Relaxed structures from a DFT study of an S vacancy near the interface of amorphous SiO2 on monolayer MoS2

They can include metastable forms and reference structures, such as a clean host or a free molecule. Learned potentials proposed many of the starting structures, and made any amorphous part.

A reaction's end (H10Mo16O86S31Si41), relaxed in r2SCAN+rVV10:
184
Lattice="12.6898 0 0 0 10.9897 0 0 0 22.2049" pbc="T T T"
S 2.372 2.729 1.415
S 5.542 2.703 1.469
S 8.722 2.711 1.513
S 11.898 2.703 1.468
S 0.811 5.481 1.466
S 3.938 5.474 1.468
S 7.135 5.468 1.507
S 10.311 5.474 1.507
S 2.385 8.223 1.536
S 5.545 8.225 1.516
S 8.724 8.232 1.527
S 11.889 8.222 1.522
S 0.771 10.988 1.478
S 3.969 10.987 1.471
S 7.131 10.965 1.523
S 10.303 10.958 1.522
Mo 0.837 1.842 2.99
Mo 3.913 1.843 2.984
Mo 2.374 4.503 2.987
Mo 5.517 4.539 3.029
Mo 11.922 4.545 3.024
Mo 2.373 10.095 3.042
Mo 7.121 1.808 3.067
Mo 10.32 1.805 3.067
Mo 8.726 4.544 3.062
Mo 0.795 7.296 3.065
Mo 3.957 7.289 3.063
Mo 7.135 7.301 3.065
Mo 10.311 7.302 3.075
Mo 8.714 10.05 3.084
Mo 5.532 10.069 3.069
Mo 11.901 10.06 3.072
S 0.829 0.061 4.595
S 3.909 0.071 4.584
S 5.46 2.73 4.586
S 8.724 2.721 4.626
S 11.981 2.738 4.569
S 0.827 5.399 4.585
S 3.919 5.395 4.583
S 10.329 5.45 4.603
S 7.113 5.45 4.6
S 2.377 8.243 4.61
S 5.538 8.212 4.609
S 8.716 8.207 4.634
S 11.907 8.215 4.633
S 7.115 10.975 4.636
S 10.307 10.965 4.621
H 4.878 8.886 6.764
O 11.164 1.372 7.11
H 11.84 6.709 7.237
O 4.647 9.656 7.296
H 2.122 5.047 7.372
H 10.807 0.555 7.473
O 11.007 3.967 7.668
H 10.266 8.38 7.711
O 11.053 6.648 7.79
O 9.732 9.191 7.765
O 0.66 2.723 7.922
H 2.393 5.478 7.917
Si 11.717 2.562 8.043
O 7.223 9.881 8.014
Si 5.677 10.118 8.447
Si 10.855 5.262 8.638
Si 8.446 9.101 8.743
O 5.334 0.674 8.763
O 3.124 2.137 8.88
O 8.059 7.571 9.092
Si 1.569 2.331 9.22
O 9.354 5.305 9.231
O 5.516 3.171 9.442
Si 4.588 1.863 9.539
O 6.636 5.438 9.486
O 11.407 2.24 9.622
O 0.94 0.914 9.777
O 12.007 5.128 9.766
Si 8.065 6.128 9.786
O 5.507 9.25 9.799
O 8.742 9.826 10.156
Si 5.554 4.545 10.286
O 4.075 5.182 10.265
O 1.328 3.464 10.374
O 11.205 10.747 10.422
Si 12.155 1.067 10.463
O 1.652 6.063 10.462
Si 0.591 4.869 10.717
O 3.647 7.688 10.745
Si 4.535 8.972 11.04
O 9.13 1.242 11.143
O 4.432 1.613 11.133
Si 3.137 6.214 11.068
Si 9.71 10.707 11.065
O 3.506 10.2 11.264
O 8.144 6.095 11.405
O 5.885 4.388 11.874
O 12.443 1.475 12.007
O 10.585 6.001 11.999
Si 3.769 0.546 12.145
O 9.166 3.681 12.182
O 0.19 4.984 12.303
O 6.998 2.159 12.412
Si 8.622 2.164 12.378
Si 9.169 5.305 12.363
O 5.478 8.786 12.351
O 0.77 10.085 12.516
O 9.753 10.11 12.578
O 2.377 1.166 12.672
O 3.131 5.958 12.678
O 12.569 7.612 12.755
Si 0.853 0.679 12.891
Si 11.908 6.144 12.914
Si 6.074 3.317 13.064
O 4.78 0.106 13.339
Si 0.721 8.783 13.47
Si 5.799 9.844 13.542
O 7.318 10.365 13.52
O 9.082 1.364 13.734
O 4.672 2.803 13.709
O 2.242 8.241 13.707
Si 8.868 10.731 13.803
O 8.886 5.614 13.914
Si 2.793 6.749 14.05
O 6.893 3.921 14.337
O 0.46 0.889 14.435
O 11.423 6.022 14.459
O 1.608 6.034 14.922
O 4.158 6.84 14.932
O 5.566 9.104 14.948
O 0.076 9.29 14.885
Si 9.915 6.066 15.071
Si 4.074 2.867 15.221
O 2.831 3.866 15.231
O 9.355 10.118 15.197
O 9.328 7.499 15.534
Si 0.285 10.746 15.579
O 3.572 1.419 15.728
Si 6.782 3.688 15.938
Si 4.839 7.981 15.851
Si 1.814 4.839 16.005
O 5.208 3.435 16.241
O 9.933 5.02 16.303
Si 9.25 8.927 16.28
O 7.62 2.37 16.405
O 11.76 0.235 16.487
O 0.517 3.961 16.475
O 1.639 10.726 16.457
O 3.686 8.721 16.715
O 7.378 4.931 16.799
O 5.942 7.414 16.914
Si 2.684 0.861 16.959
O 7.867 9.159 17.119
O 10.531 8.941 17.245
O 2.454 5.456 17.368
Si 8.857 4.933 17.51
O 9.613 1.127 17.602
O 1.901 2.07 17.687
Si 8.375 2.122 17.833
Si 11.173 0.845 17.855
Si 0.62 3.064 17.851
O 3.654 0.107 18.005
Si 6.681 8.425 17.971
Si 3.866 9.494 18.132
O 11.984 2.211 18.195
O 8.971 3.551 18.34
O 9.167 6.18 18.46
O 5.453 9.349 18.549
O 12.68 8.516 18.696
Si 11.167 9.101 18.721
H 6.785 0.832 18.783
O 7.352 1.587 18.963
Si 2.114 5.264 18.961
O 11.282 10.704 19.024
O 0.976 4.091 19.052
O 2.73 8.9 19.112
O 7.416 7.834 19.285
H 3.938 4.105 19.548
O 1.548 6.62 19.597
Si 8.897 7.246 19.649
Si 1.322 8.218 19.589
O 10.12 8.325 19.702
O 3.449 4.893 19.795
O 0.934 8.798 21.042
O 8.866 6.559 21.103
H 8.083 6.073 21.38
H 1.589 8.718 21.747

A reaction's end (H10Mo16O86S31Si41), relaxed in r2SCAN+rVV10:
184
Lattice="12.6898 0 0 0 10.9897 0 0 0 22.2049" pbc="T T T"
S 0.762 0.029 1.503
S 3.978 0.01 1.483
S 7.135 0.028 1.543
S 10.296 0.027 1.545
S 5.535 2.746 1.527
S 11.908 2.746 1.532
S 2.37 2.777 1.509
S 0.733 5.544 1.464
S 4.001 5.524 1.471
S 7.134 5.492 1.543
S 10.296 5.505 1.541
S 2.382 8.248 1.52
S 5.568 8.264 1.517
S 8.719 8.273 1.539
S 11.857 8.276 1.526
S 8.721 2.754 1.553
Mo 3.899 1.779 3.043
Mo 2.353 4.677 3
Mo 2.375 10.096 3.043
Mo 0.86 1.804 3.065
Mo 7.118 1.849 3.103
Mo 10.318 1.85 3.105
Mo 5.517 4.588 3.079
Mo 8.72 4.583 3.103
Mo 11.909 4.606 3.07
Mo 0.768 7.35 3.057
Mo 3.972 7.334 3.054
Mo 7.139 7.338 3.082
Mo 10.297 7.344 3.092
Mo 5.539 10.094 3.083
Mo 8.711 10.09 3.102
Mo 11.89 10.098 3.092
H 2.41 1.892 4.12
H 2.281 3.585 4.282
S 0.817 0.012 4.64
S 3.929 0.008 4.627
S 10.298 0.012 4.646
S 5.45 2.743 4.617
S 11.982 2.768 4.6
S 0.796 5.524 4.612
S 3.924 5.503 4.608
S 7.114 5.498 4.641
S 10.315 5.502 4.641
S 5.543 8.243 4.617
S 2.374 8.262 4.602
S 11.893 8.258 4.641
S 7.115 0.018 4.656
S 8.719 2.758 4.666
S 8.71 8.25 4.654
H 4.878 8.812 6.825
O 11.233 1.349 7.121
H 11.851 6.699 7.243
O 4.643 9.588 7.346
H 10.799 0.572 7.489
O 11.014 3.96 7.67
H 10.276 8.364 7.708
O 11.066 6.642 7.799
O 9.739 9.173 7.757
O 0.684 2.75 7.931
Si 11.743 2.566 8.047
O 7.231 9.864 8.008
Si 5.69 10.102 8.46
Si 10.864 5.254 8.643
O 5.334 0.664 8.726
Si 8.456 9.089 8.739
O 3.141 2.144 8.88
O 8.066 7.561 9.097
Si 1.588 2.336 9.226
O 9.364 5.296 9.236
O 5.545 3.147 9.449
Si 4.604 1.846 9.529
O 6.646 5.427 9.488
O 11.423 2.242 9.623
O 0.955 0.917 9.771
O 12.019 5.119 9.768
Si 8.073 6.117 9.79
O 5.554 9.285 9.846
O 8.759 9.82 10.147
Si 5.567 4.525 10.285
O 4.081 5.144 10.257
O 1.346 3.462 10.387
O 1.668 6.06 10.445
O 11.22 10.746 10.417
Si 12.17 1.066 10.46
Si 0.607 4.868 10.718
O 3.699 7.66 10.703
Si 3.158 6.2 11.046
O 9.142 1.234 11.138
O 4.448 1.57 11.117
Si 4.554 8.954 11.052
Si 9.724 10.7 11.059
O 3.502 10.162 11.282
O 8.153 6.084 11.41
O 5.897 4.378 11.874
O 12.458 1.473 12.004
O 10.595 5.987 12.001
Si 3.778 0.52 12.141
O 9.176 3.669 12.183
O 0.209 4.989 12.303
O 7.007 2.148 12.407
Si 8.631 2.152 12.375
Si 9.18 5.293 12.366
O 5.473 8.752 12.378
O 0.774 10.081 12.51
O 9.765 10.1 12.571
O 2.391 1.154 12.665
O 3.149 5.963 12.659
O 12.569 7.611 12.752
Si 0.865 0.674 12.888
Si 11.918 6.141 12.915
Si 6.086 3.305 13.062
O 4.793 0.091 13.336
Si 0.728 8.778 13.464
O 7.327 10.343 13.513
Si 5.807 9.828 13.55
O 9.088 1.349 13.729
O 4.684 2.791 13.704
O 2.249 8.236 13.695
Si 8.876 10.716 13.796
O 8.899 5.599 13.918
Si 2.806 6.746 14.035
O 6.905 3.908 14.335
O 0.475 0.884 14.432
O 11.434 6.016 14.461
O 1.62 6.024 14.902
O 4.167 6.839 14.922
O 0.088 9.284 14.881
O 5.573 9.106 14.966
Si 9.926 6.056 15.075
Si 4.085 2.857 15.216
O 2.843 3.857 15.22
O 9.363 10.105 15.191
O 9.334 7.488 15.534
Si 0.297 10.74 15.575
O 3.583 1.409 15.722
Si 6.792 3.678 15.937
Si 4.843 7.973 15.855
Si 1.824 4.833 15.99
O 5.217 3.429 16.236
O 9.946 5.015 16.309
Si 9.255 8.917 16.277
O 7.627 2.358 16.404
O 11.77 0.227 16.481
O 0.528 3.954 16.461
O 1.649 10.718 16.455
O 3.687 8.705 16.721
O 7.389 4.921 16.797
O 5.946 7.402 16.916
Si 2.695 0.853 16.954
O 7.871 9.15 17.114
O 10.536 8.935 17.242
O 2.461 5.454 17.352
Si 8.867 4.923 17.514
O 9.624 1.119 17.595
O 1.912 2.065 17.679
Si 11.184 0.838 17.849
Si 8.384 2.109 17.83
Si 0.63 3.059 17.839
O 3.665 0.1 18
Si 6.687 8.416 17.969
Si 3.872 9.486 18.133
O 11.995 2.206 18.184
O 8.978 3.539 18.34
O 9.172 6.166 18.471
O 5.459 9.34 18.548
O 12.688 8.511 18.685
Si 11.174 9.095 18.716
H 6.791 0.819 18.776
Si 2.124 5.261 18.945
O 7.362 1.57 18.96
O 0.986 4.089 19.038
O 11.292 10.699 19.019
O 2.733 8.903 19.117
O 7.424 7.829 19.282
H 3.959 4.111 19.516
O 1.558 6.616 19.585
Si 1.326 8.213 19.584
Si 8.905 7.241 19.652
O 10.129 8.319 19.698
O 3.462 4.89 19.775
O 0.925 8.784 21.036
O 8.87 6.569 21.113
H 8.087 6.084 21.39
H 1.571 8.692 21.749

A reaction's end (H10Mo16O86S31Si41), relaxed in r2SCAN+rVV10:
184
Lattice="12.6898 0 0 0 10.9897 0 0 0 22.2049" pbc="T T T"
S 2.36 2.697 1.399
S 5.53 2.671 1.453
S 8.71 2.679 1.498
S 11.886 2.671 1.453
S 0.799 5.45 1.451
S 3.926 5.442 1.452
S 7.124 5.437 1.49
S 10.299 5.442 1.492
S 2.372 8.191 1.521
S 5.533 8.193 1.5
S 8.712 8.2 1.511
S 11.877 8.19 1.506
S 7.119 10.933 1.507
S 10.291 10.927 1.506
S 0.759 10.956 1.463
S 3.957 10.955 1.456
Mo 0.825 1.81 2.974
Mo 3.901 1.811 2.969
Mo 2.362 4.471 2.971
Mo 5.505 4.507 3.012
Mo 8.714 4.513 3.046
Mo 11.911 4.513 3.009
Mo 0.783 7.264 3.05
Mo 3.945 7.257 3.047
Mo 7.123 7.269 3.049
Mo 2.361 10.063 3.026
Mo 7.109 1.776 3.052
Mo 10.308 1.773 3.051
Mo 10.299 7.27 3.059
Mo 5.52 10.037 3.053
Mo 8.702 10.018 3.068
Mo 11.889 10.029 3.057
S 0.817 0.029 4.579
S 3.897 0.039 4.569
S 5.448 2.698 4.57
S 8.711 2.689 4.61
S 11.969 2.706 4.553
S 0.816 5.368 4.571
S 3.908 5.363 4.567
S 7.101 5.418 4.584
S 10.317 5.418 4.588
S 2.366 8.211 4.594
S 5.526 8.18 4.593
S 8.704 8.175 4.619
S 11.895 8.184 4.617
S 7.103 10.943 4.62
S 10.295 10.933 4.606
H 4.887 8.861 6.749
O 11.165 1.345 7.093
H 11.859 6.687 7.226
O 4.658 9.631 7.281
H 2.173 4.964 7.358
H 10.823 0.522 7.458
O 11.017 3.939 7.648
H 10.277 8.354 7.688
O 9.744 9.166 7.743
O 11.065 6.622 7.768
O 0.668 2.693 7.9
H 2.508 5.346 7.903
Si 11.726 2.535 8.024
O 7.235 9.857 7.994
Si 5.69 10.095 8.429
Si 10.866 5.236 8.617
O 5.346 0.651 8.743
Si 8.459 9.077 8.722
O 3.135 2.112 8.858
O 8.071 7.548 9.071
Si 1.58 2.305 9.197
O 9.366 5.28 9.209
O 5.526 3.148 9.421
Si 4.598 1.84 9.517
O 6.648 5.415 9.465
O 11.419 2.215 9.603
O 12.019 5.104 9.743
O 0.952 0.89 9.758
Si 8.077 6.104 9.765
O 5.522 9.229 9.783
O 8.756 9.801 10.135
O 4.087 5.16 10.243
Si 5.566 4.521 10.264
Si 12.167 1.043 10.445
O 1.34 3.441 10.351
O 1.664 6.04 10.439
O 11.218 10.723 10.404
Si 0.603 4.845 10.694
O 3.66 7.666 10.724
Si 3.149 6.191 11.046
Si 4.547 8.95 11.022
Si 9.722 10.683 11.046
O 9.143 1.218 11.123
O 4.443 1.59 11.112
O 3.517 10.177 11.245
O 8.156 6.071 11.384
O 5.897 4.364 11.852
O 12.456 1.453 11.988
O 10.597 5.977 11.977
Si 3.781 0.524 12.125
O 9.179 3.657 12.162
O 0.203 4.961 12.28
Si 9.182 5.282 12.342
O 5.488 8.762 12.334
O 7.01 2.136 12.39
Si 8.635 2.14 12.357
O 0.783 10.063 12.496
O 9.764 10.086 12.558
O 2.389 1.143 12.654
O 3.142 5.935 12.656
O 12.582 7.589 12.732
Si 0.865 0.656 12.872
Si 11.921 6.121 12.891
Si 6.086 3.294 13.043
O 4.793 0.084 13.318
Si 0.734 8.759 13.449
Si 5.81 9.822 13.524
O 7.329 10.341 13.503
O 9.093 1.34 13.713
O 4.685 2.781 13.688
O 2.254 8.217 13.687
Si 8.88 10.707 13.783
O 8.9 5.592 13.893
Si 2.805 6.726 14.029
O 6.906 3.898 14.315
O 0.471 0.866 14.416
O 11.436 5.999 14.437
O 1.62 6.009 14.901
O 4.171 6.816 14.91
O 5.573 9.083 14.931
O 0.088 9.265 14.864
Si 9.929 6.044 15.05
Si 4.088 2.844 15.201
O 2.844 3.841 15.211
O 9.368 10.096 15.178
O 9.342 7.477 15.512
Si 0.299 10.721 15.559
O 3.588 1.395 15.708
Si 4.849 7.957 15.832
Si 6.796 3.665 15.917
Si 1.827 4.815 15.985
O 5.223 3.414 16.22
O 9.947 4.999 16.282
Si 9.261 8.904 16.26
O 7.635 2.347 16.383
O 1.655 10.7 16.433
O 11.777 0.208 16.471
O 0.531 3.937 16.456
O 3.696 8.692 16.699
O 7.392 4.909 16.778
Si 2.699 0.835 16.937
O 5.954 7.389 16.892
O 7.878 9.136 17.097
O 10.541 8.918 17.227
O 2.468 5.433 17.347
Si 8.872 4.91 17.488
O 9.628 1.104 17.579
O 1.914 2.043 17.665
Si 11.187 0.821 17.837
Si 8.39 2.098 17.81
Si 0.634 3.039 17.831
Si 6.693 8.4 17.95
O 3.667 0.081 17.984
Si 3.877 9.468 18.113
O 11.998 2.188 18.176
O 8.986 3.528 18.318
O 9.181 6.156 18.441
O 5.464 9.322 18.529
O 0.002 8.493 18.675
Si 11.178 9.078 18.702
H 6.799 0.809 18.76
O 7.366 1.564 18.941
Si 2.128 5.241 18.939
O 0.993 4.066 19.032
O 11.293 10.681 19.007
O 2.74 8.878 19.095
O 7.429 7.81 19.263
H 3.957 4.088 19.526
O 1.558 6.596 19.575
Si 8.91 7.222 19.629
Si 1.332 8.194 19.569
O 10.132 8.301 19.684
O 3.464 4.873 19.773
O 0.94 8.771 21.022
O 8.876 6.535 21.083
H 8.093 6.049 21.358
H 1.591 8.687 21.73

A reaction's end (H10Mo16O86S31Si41), relaxed in r2SCAN+rVV10:
184
Lattice="12.6898 0 0 0 10.9897 0 0 0 22.2049" pbc="T T T"
S 0.748 5.519 1.444
S 0.776 0.004 1.483
S 7.15 0.002 1.522
S 10.31 0.002 1.524
S 5.549 2.722 1.506
S 8.735 2.729 1.532
S 11.923 2.721 1.511
S 2.384 2.752 1.488
S 4.015 5.499 1.451
S 7.148 5.467 1.523
S 10.311 5.48 1.52
S 2.396 8.223 1.5
S 5.582 8.239 1.497
S 8.734 8.248 1.519
S 11.871 8.251 1.506
S 3.992 10.974 1.462
Mo 0.875 1.779 3.045
Mo 3.913 1.754 3.022
Mo 11.924 4.581 3.05
Mo 2.367 4.652 2.98
Mo 0.783 7.325 3.037
Mo 3.986 7.309 3.035
Mo 2.389 10.071 3.022
Mo 7.132 1.824 3.082
Mo 10.333 1.825 3.084
Mo 5.531 4.563 3.059
Mo 8.735 4.559 3.082
Mo 7.154 7.313 3.062
Mo 10.311 7.319 3.072
Mo 5.553 10.068 3.062
Mo 8.726 10.065 3.082
Mo 11.905 10.073 3.072
H 2.425 1.868 4.099
H 2.295 3.56 4.262
S 5.465 2.718 4.596
S 8.734 2.733 4.646
S 11.997 2.743 4.58
S 0.811 5.499 4.592
S 3.938 5.478 4.588
S 7.129 5.473 4.62
S 10.33 5.477 4.621
S 2.388 8.237 4.582
S 5.558 8.219 4.597
S 8.725 8.225 4.634
S 11.907 8.233 4.621
S 0.832 10.977 4.619
S 3.943 10.973 4.606
S 7.13 10.983 4.636
S 10.312 10.977 4.625
H 4.887 8.796 6.804
O 11.241 1.327 7.102
H 11.853 6.678 7.221
O 4.652 9.572 7.324
H 10.798 0.555 7.469
O 11.019 3.939 7.651
H 10.284 8.349 7.693
O 9.744 9.157 7.741
O 11.07 6.622 7.779
O 0.688 2.731 7.913
Si 11.748 2.545 8.028
O 7.238 9.848 7.993
Si 5.696 10.083 8.442
Si 10.869 5.234 8.624
O 5.339 0.644 8.713
Si 8.462 9.07 8.723
O 3.145 2.124 8.861
O 8.071 7.542 9.078
Si 1.592 2.316 9.207
O 9.37 5.277 9.217
O 5.548 3.129 9.43
Si 4.609 1.828 9.512
O 6.651 5.408 9.468
O 11.427 2.221 9.604
O 12.024 5.098 9.748
O 0.959 0.897 9.753
Si 8.079 6.098 9.771
O 5.557 9.259 9.825
O 8.765 9.798 10.133
O 4.087 5.129 10.237
Si 5.572 4.507 10.265
Si 12.174 1.046 10.441
O 1.351 3.442 10.369
O 1.673 6.039 10.426
O 11.225 10.726 10.401
Si 0.611 4.848 10.699
O 3.697 7.644 10.69
Si 3.161 6.181 11.028
Si 4.558 8.935 11.034
Si 9.729 10.681 11.043
O 9.147 1.214 11.121
O 4.452 1.556 11.101
O 3.509 10.147 11.261
O 8.158 6.065 11.39
O 5.901 4.359 11.855
O 12.463 1.454 11.985
O 10.6 5.968 11.981
Si 3.783 0.503 12.124
O 9.18 3.65 12.164
O 0.213 4.969 12.284
Si 9.184 5.274 12.347
O 7.011 2.129 12.388
Si 8.636 2.133 12.357
O 5.478 8.735 12.359
O 0.78 10.062 12.492
O 2.395 1.135 12.649
O 3.153 5.941 12.642
O 9.77 10.082 12.555
O 12.575 7.592 12.731
Si 0.869 0.655 12.87
Si 11.922 6.122 12.895
Si 6.09 3.287 13.043
O 4.798 0.073 13.318
Si 0.733 8.759 13.445
Si 5.811 9.81 13.533
O 7.332 10.324 13.497
O 9.092 1.331 13.712
O 4.688 2.773 13.686
O 2.254 8.216 13.676
Si 8.881 10.698 13.78
O 8.904 5.581 13.899
Si 2.81 6.725 14.017
O 6.91 3.89 14.316
O 0.477 0.864 14.414
O 11.439 5.999 14.441
O 1.625 6.005 14.886
O 4.172 6.819 14.904
O 5.577 9.086 14.948
O 0.092 9.264 14.862
Si 9.931 6.039 15.056
Si 4.09 2.839 15.197
O 2.846 3.837 15.202
O 9.368 10.088 15.176
O 9.339 7.471 15.514
Si 0.302 10.719 15.557
O 3.591 1.391 15.705
Si 4.848 7.953 15.836
Si 6.797 3.661 15.918
Si 1.829 4.813 15.973
O 5.222 3.413 16.217
O 9.952 4.997 16.29
Si 9.259 8.899 16.259
O 7.631 2.34 16.386
O 0.533 3.934 16.444
O 1.657 10.697 16.432
O 11.778 0.205 16.466
O 3.692 8.684 16.704
O 7.395 4.904 16.778
Si 2.701 0.833 16.935
O 5.951 7.382 16.897
O 7.876 9.131 17.097
O 10.54 8.915 17.225
O 2.467 5.433 17.335
Si 8.872 4.905 17.494
O 9.629 1.101 17.573
O 1.916 2.043 17.659
Si 11.188 0.819 17.831
Si 8.389 2.091 17.811
Si 0.635 3.038 17.821
O 3.67 0.079 17.982
Si 6.692 8.396 17.951
Si 3.876 9.466 18.115
O 11.999 2.187 18.168
O 8.984 3.52 18.32
O 9.178 6.147 18.453
O 5.464 9.319 18.53
O 0.002 8.494 18.67
Si 11.178 9.077 18.699
H 6.801 0.798 18.759
O 7.369 1.551 18.941
Si 2.129 5.242 18.928
O 0.992 4.067 19.021
O 11.293 10.68 19.003
O 2.738 8.883 19.1
O 7.429 7.808 19.265
H 3.963 4.093 19.505
O 1.561 6.596 19.565
Si 8.909 7.221 19.634
Si 1.331 8.193 19.567
O 10.133 8.3 19.682
O 3.466 4.873 19.759
O 0.932 8.764 21.02
O 8.875 6.548 21.095
H 8.094 6.06 21.371
H 1.582 8.675 21.73

A reaction's end (H10Mo16O86S31Si41), relaxed in r2SCAN+rVV10:
184
Lattice="12.6898 0 0 0 10.9897 0 0 0 22.2049" pbc="T T T"
S 0.839 0.119 1.425
S 4.039 0.119 1.412
S 5.615 2.825 1.412
S 11.969 2.824 1.422
S 2.439 2.85 1.359
S 0.877 5.601 1.416
S 4.011 5.595 1.408
S 7.203 0.097 1.464
S 10.376 0.089 1.469
S 8.796 2.833 1.463
S 7.206 5.583 1.461
S 10.386 5.591 1.464
S 2.451 8.345 1.478
S 5.62 8.347 1.455
S 8.798 8.347 1.471
S 11.956 8.339 1.474
Mo 0.909 1.962 2.938
Mo 3.984 1.964 2.924
Mo 2.446 4.626 2.928
Mo 7.193 1.928 3.012
Mo 10.391 1.923 3.018
Mo 5.586 4.66 2.975
Mo 8.799 4.663 3.015
Mo 11.996 4.663 2.983
Mo 0.865 7.415 3.014
Mo 4.03 7.413 3
Mo 7.206 7.422 3.01
Mo 10.382 7.42 3.027
Mo 2.444 10.217 2.985
Mo 5.603 10.191 3.009
Mo 8.783 10.168 3.025
Mo 11.972 10.179 3.021
S 0.903 0.179 4.542
S 3.98 0.195 4.524
S 5.53 2.848 4.528
S 12.053 2.852 4.527
S 0.907 5.519 4.538
S 3.99 5.528 4.52
S 7.181 5.572 4.549
S 5.608 8.335 4.549
S 7.185 0.104 4.578
S 10.373 0.088 4.565
S 8.793 2.838 4.576
S 10.401 5.569 4.56
S 8.784 8.328 4.58
S 11.979 8.335 4.585
S 2.452 8.365 4.552
H 2.646 3.38 6.472
H 3.347 3.57 6.633
H 4.834 8.998 6.66
O 11.244 1.343 7.076
O 4.624 9.75 7.225
H 11.85 6.671 7.306
H 10.777 0.569 7.406
O 11.003 3.931 7.68
H 10.249 8.353 7.743
O 9.699 9.153 7.779
O 11.059 6.61 7.851
O 0.668 2.71 7.975
O 7.185 9.821 8.014
Si 11.726 2.531 8.052
Si 5.639 10.083 8.433
Si 10.841 5.21 8.671
Si 8.409 9.055 8.751
O 5.351 0.625 8.855
O 3.106 2.042 8.962
O 8.043 7.522 9.105
O 9.335 5.253 9.248
Si 1.551 2.263 9.274
O 5.475 3.144 9.467
O 6.623 5.39 9.506
Si 4.582 1.816 9.604
O 11.37 2.173 9.613
O 5.395 9.122 9.709
O 0.895 0.843 9.785
O 11.975 5.037 9.81
Si 8.049 6.081 9.802
O 8.682 9.788 10.166
Si 5.529 4.517 10.311
O 4.067 5.187 10.281
O 1.304 3.382 10.442
O 11.155 10.685 10.422
Si 12.108 1 10.462
O 1.616 5.983 10.474
Si 0.562 4.791 10.761
O 3.537 7.677 10.816
Si 4.483 8.938 11.012
Si 3.091 6.174 11.093
Si 9.663 10.659 11.071
O 9.097 1.199 11.154
O 4.448 1.603 11.205
O 3.502 10.205 11.232
O 8.128 6.053 11.422
O 5.85 4.351 11.9
O 12.398 1.406 12.008
O 10.568 5.962 12.022
Si 3.748 0.515 12.17
O 9.154 3.638 12.191
O 0.165 4.926 12.345
O 5.478 8.779 12.288
O 6.979 2.129 12.437
Si 8.602 2.125 12.392
Si 9.154 5.261 12.379
O 0.76 10.031 12.527
O 9.715 10.061 12.582
O 2.343 1.129 12.667
O 3.084 5.895 12.7
O 12.559 7.56 12.777
Si 0.823 0.629 12.891
Si 11.889 6.098 12.943
Si 6.044 3.278 13.088
O 4.724 0.034 13.377
Si 0.708 8.735 13.489
Si 5.779 9.793 13.522
O 7.284 10.351 13.513
O 9.069 1.322 13.743
O 4.648 2.755 13.742
O 2.226 8.191 13.735
Si 8.838 10.691 13.807
O 8.865 5.56 13.93
Si 2.762 6.692 14.073
O 0.438 0.845 14.436
O 6.86 3.886 14.363
O 11.397 5.983 14.486
O 5.585 8.995 14.902
O 0.055 9.249 14.898
O 1.573 5.99 14.951
O 4.13 6.771 14.951
Si 9.886 6.017 15.091
O 9.316 10.067 15.198
Si 4.048 2.825 15.253
O 2.814 3.835 15.266
O 9.289 7.448 15.55
Si 0.253 10.71 15.587
O 3.533 1.38 15.753
Si 4.83 7.925 15.84
Si 6.756 3.643 15.963
Si 1.785 4.799 16.037
O 5.186 3.383 16.274
O 9.905 4.97 16.32
Si 9.217 8.88 16.284
O 7.601 2.325 16.422
O 11.718 0.204 16.479
O 0.49 3.914 16.498
O 1.594 10.695 16.484
O 3.691 8.716 16.677
O 7.351 4.885 16.827
O 5.916 7.364 16.924
Si 2.648 0.822 16.985
O 7.838 9.117 17.127
O 10.504 8.9 17.242
O 2.412 5.42 17.404
Si 8.834 4.883 17.531
O 9.58 1.071 17.63
O 1.874 2.032 17.723
Si 11.145 0.797 17.861
Si 8.348 2.074 17.853
Si 0.587 3.02 17.875
O 3.619 0.062 18.026
Si 6.655 8.378 17.978
Si 3.848 9.449 18.117
O 11.951 2.164 18.207
O 8.949 3.501 18.36
O 9.148 6.132 18.478
O 5.428 9.304 18.552
O 12.654 8.449 18.681
Si 11.147 9.051 18.714
H 6.756 0.787 18.803
O 7.317 1.547 18.98
Si 2.071 5.219 18.996
O 11.277 10.651 19.021
O 0.93 4.049 19.079
O 2.712 8.816 19.07
O 7.392 7.789 19.291
H 3.887 4.046 19.584
O 1.508 6.573 19.642
Si 1.298 8.173 19.577
Si 8.876 7.207 19.656
O 10.098 8.285 19.7
O 3.404 4.838 19.83
O 0.924 8.814 21.008
O 8.849 6.533 21.115
H 8.061 6.065 21.407
H 1.597 8.783 21.7
